Relaxed surfaces of Ge2TeSe (Pm)

Miller indices refer to the conventional cell with roughly a = 4.3 Å, b = 4.1 Å, c = 6.0 Å, beta = 94.5°. A slab's termination, or an adsorbate's site, needn't be the most stable one. Unless it was free, the lattice is the bulk crystal's, which may come from another functional.

A (001) slab (6 Ge, 3 Se and 3 Te atoms), relaxed in r2SCAN+rVV10 with the first 4 atoms held:
12
Lattice="4.0446 0 0 0 4.2759 0 0 0 29.0871" pbc="T T F"
Te 0 0.124 13.023
Ge 2.022 2.061 13.302
Se 2.022 2.156 15.887
Ge 0 3.838 16.064
Te 0 0.305 7.126
Ge 2.022 2.169 7.46
Ge 0 4.155 9.909
Se 2.022 2.446 10.001
Te 0 4.006 19.131
Ge 2.022 1.64 19.237
Se 2.022 1.879 21.776
Ge 0 3.53 21.866

A (010) slab (16 Ge, 8 Se and 8 Te atoms), relaxed in r2SCAN+rVV10:
32
Lattice="5.9095 0 0 0.6435 8.5275 0 0 0 30.4384" pbc="T T F"
Te 3.051 3.943 7.024
Ge 0.361 3.893 7.561
Ge 3.471 5.811 9.043
Ge 3.415 2.1 9.127
Se 5.947 1.898 9.199
Se 6.053 5.806 9.203
Te 3.503 8.303 11.108
Ge 0.14 0.133 11.209
Te 3.114 4.025 11.156
Ge 6.191 4.229 11.22
Ge 3.264 1.709 13.178
Se 5.847 1.724 13.231
Se 6.178 6.091 13.192
Ge 3.634 6.357 13.196
Te 3.154 4.053 15.153
Ge 0.378 4.351 15.155
Ge 0.056 0.087 15.284
Te 3.476 8.317 15.285
Se 5.856 1.827 17.247
Ge 3.312 2.093 17.243
Se 6.169 5.988 17.207
Ge 3.586 5.973 17.261
Ge 0.462 4.396 19.229
Ge 6.513 8.493 19.218
Te 3.181 4.039 19.33
Te 3.436 8.289 19.282
Se 5.731 1.542 21.235
Se 6.269 6.161 21.24
Ge 3.736 6.364 21.311
Ge 3.149 1.547 21.396
Ge 0.683 8.156 22.878
Te 3.373 8.206 23.414

A (110) slab (10 Ge, 5 Se and 5 Te atoms), relaxed in r2SCAN+rVV10 with the first 4 atoms held:
20
Lattice="5.8857 0 0 -0.3231 5.9007 0 0 0 26.3012" pbc="T T F"
Ge 0.009 5.598 12.999
Ge 3.214 2.826 13.103
Te 0.417 2.54 13.227
Se 3.283 5.405 13.302
Te 0.392 2.54 7.34
Ge 3.179 2.929 7.47
Se 3.241 5.481 7.627
Ge -0.111 5.695 7.64
Te 3.326 2.546 10.2
Ge 0.281 2.812 10.199
Se 0.275 5.478 10.243
Ge 2.913 5.638 10.244
Te 3.414 2.46 16.12
Se 0.376 5.385 16.183
Ge 2.989 5.545 16.229
Ge 0.365 2.748 16.316
Ge 0.029 5.569 18.732
Ge 3.291 2.822 18.845
Se 3.368 5.362 18.833
Te 0.492 2.464 19.099

A (10-2) slab (12 Ge, 6 Se and 6 Te atoms), relaxed in r2SCAN+rVV10 with the first 10 atoms held:
24
Lattice="4.0446 0 0 0 10.0224 0 0 0 28.8655" pbc="T T F"
Ge 2.022 9.619 11.679
Se 2.022 4.563 12.158
Ge 0 3.098 13.004
Te 0 7.891 13.28
Ge 2.022 6.16 14.193
Se 2.022 1.104 14.672
Ge 0 9.662 15.518
Te 0 4.432 15.794
Ge 2.022 2.702 16.707
Se 2.022 7.668 17.186
Se 2.022 1.715 7.273
Ge 0 0.31 8.077
Te 0 5.016 8.102
Ge 2.022 3.438 9.129
Se 2.022 8.046 9.684
Ge 0 6.543 10.405
Te 0 1.305 10.708
Ge 0 6.201 18.076
Te 0 0.945 18.398
Ge 2.022 9.165 19.258
Se 2.022 4.178 19.43
Ge 0 2.829 20.416
Te 0 7.339 20.967
Ge 2.022 5.601 21.61
